Relaxed structures: I41/a CaZnF4(001) on Fd-3m Si(100)

1 cell of CaZnF4(001) on 2 of Si(100), with [010] along [001]; the film is strained by +3.7% and +3.7% in the plane and −2.5% along its normal. The learned potential PET-MAD placed the film on the substrate, for up to three pairs of terminations. DFT then relaxed up to 6 Å on each side of the interface, with the rest of the substrate held and the rest of the film rigid, and the same atoms of each slab alone.

The interface (7 Ca, 28 F, 4 H, 34 Si and 7 Zn atoms), relaxed in r2SCAN+rVV10:
80
Lattice="3.8403 3.8403 0 -3.8403 3.8403 0 0 0 56" pbc="T T F"
H -1.918 5.5 6.548
H 1.923 5.5 6.548
H -1.926 3.691 7.698
H 1.915 3.691 7.698
Si -1.92 2.223 7.922
Si 1.92 2.223 7.922
Si -0.001 1.895 9.213
Si -0.001 5.736 9.213
Si 0 3.818 10.569
Si 0 7.658 10.569
Si -1.921 3.842 11.925
Si 1.92 3.842 11.925
Si -1.92 1.92 13.28
Si 1.92 1.92 13.28
Si 0 1.92 14.638
Si 0 5.76 14.638
Si 0 0 15.995
Si 0 3.84 15.995
Si -1.92 3.84 17.353
Si 1.92 3.84 17.353
Si -1.92 1.92 18.711
Si 1.92 1.92 18.711
Si 0 1.92 20.069
Si 0 5.76 20.069
Si 0 0 21.426
Si 0 3.84 21.426
Si -1.92 3.84 22.784
Si 1.92 3.84 22.784
Si -1.92 1.92 24.142
Si 1.92 1.92 24.142
Si 0.009 1.918 25.445
Si -0.009 5.762 25.557
Si -0.01 0.085 26.87
Si 0.036 3.758 26.859
Si -1.904 3.798 28.189
Si 1.918 3.943 28.294
Si -1.184 5.765 29.282
Si 1.256 5.847 29.645
F -1.975 5.507 30.733
F 2.853 4.009 32.008
Zn 1.903 5.704 31.981
Ca 1.878 2.244 32.839
F -0.429 2.637 33.145
F 0.27 5.465 33.265
F -2.326 4.435 34.319
F 2.031 3.626 34.53
Ca -0.155 4.062 35.146
Zn -0.101 0.237 35.31
F -0.508 1.944 36.109
F 0.193 6.19 36.122
F 1.391 3.826 36.946
F -1.8 4.326 36.946
Ca -2.122 2.155 37.893
Zn 1.717 2.157 37.895
F 0.044 1.83 38.839
F -0.452 6.318 38.841
F -1.876 3.753 39.607
F 1.467 4.397 39.605
Ca -0.203 0.235 40.554
Zn -0.203 4.076 40.556
F 0.12 2.404 41.503
F -0.528 5.748 41.503
F -2.45 3.826 42.27
F 2.04 4.326 42.27
Zn -2.123 2.157 43.218
Ca 1.718 2.155 43.217
F -0.452 2.478 44.165
F 0.044 5.67 44.162
F 1.946 3.723 44.975
F -2.351 4.424 44.969
Zn -0.203 0.24 45.866
Ca -0.204 4.077 45.924
F -0.59 1.915 46.753
F 0.178 6.243 46.753
F 1.392 3.852 47.731
F -1.811 4.306 47.727
Ca -2.131 2.158 48.485
Zn 1.709 2.157 48.699
F -0.043 2.022 49.427
F -0.379 6.139 49.425

The strained slab of I41/a CaZnF4(001) alone (7 Ca, 28 F and 7 Zn atoms), relaxed in r2SCAN+rVV10:
42
Lattice="3.8403 3.8403 0 -3.8403 3.8403 0 0 0 32" pbc="T T F"
F -2.184 3.945 7.152
F 1.937 4.293 7.152
Zn -2.043 2.199 7.89
Ca 1.797 2.199 8.079
F -0.341 2.516 8.832
F 0.095 5.722 8.832
F 2.042 3.743 9.804
F -2.288 4.493 9.803
Ca -0.123 4.119 10.638
Zn -0.123 0.278 10.698
F -0.474 1.972 11.58
F 0.228 6.266 11.582
F 1.472 3.869 12.391
F -1.719 4.369 12.391
Ca -2.041 2.199 13.338
Zn 1.798 2.2 13.339
F 0.126 1.873 14.283
F -0.371 6.362 14.286
F 1.549 4.44 15.049
F -1.795 3.796 15.051
Ca -0.122 0.278 15.999
Zn -0.122 4.119 16
F 0.202 2.447 16.948
F -0.446 5.791 16.947
F -2.368 3.869 17.714
F 2.122 4.369 17.714
Zn -2.042 2.2 18.663
Ca 1.8 2.199 18.661
F -0.371 2.521 19.609
F 0.126 5.713 19.607
F 2.027 3.766 20.42
F -2.27 4.467 20.413
Zn -0.121 0.283 21.311
Ca -0.123 4.12 21.368
F -0.509 1.958 22.198
F 0.259 6.286 22.197
F 1.473 3.895 23.175
F -1.73 4.35 23.171
Ca -2.049 2.201 23.929
Zn 1.79 2.201 24.143
F 0.038 2.065 24.872
F -0.298 6.183 24.87
